Relaxed structures from a DFT study of gaseous Sn(O2CH); name: (formato)tin

They can include metastable forms and fragments. An ion may have rearranged or come apart. Learned potentials proposed many of the starting structures.

The neutral form of Sn(O2CH) (1 C, 1 H, 2 O and 1 Sn atoms, doublet), relaxed in ωB97X-D3(BJ):
5
pbc="F F F"
Sn -0.72 -1.855 0.463
O 0.721 -0.524 -0.642
C 0.194 0.499 -0.125
O -0.774 0.386 0.677
H 0.58 1.495 -0.374

The cation of Sn(O2CH) (1 C, 1 H, 2 O and 1 Sn atoms, charge +1, singlet), relaxed in ωB97X-D3(BJ):
5
pbc="F F F"
Sn 0.851 0.144 -1.761
O 0.309 -1.049 -0.06
C -0.237 -0.04 0.49
O -0.212 1.066 -0.14
H -0.712 -0.12 1.472

The anion of Sn(O2CH) (1 C, 1 H, 2 O and 1 Sn atoms, charge -1, triplet), relaxed in ωB97X-D3(BJ):
5
pbc="F F F"
Sn -0.584 -2.388 0.117
O 0.582 -0.567 -0.233
C 0.12 0.612 -0.019
O -0.984 0.936 0.396
H 0.865 1.407 -0.26
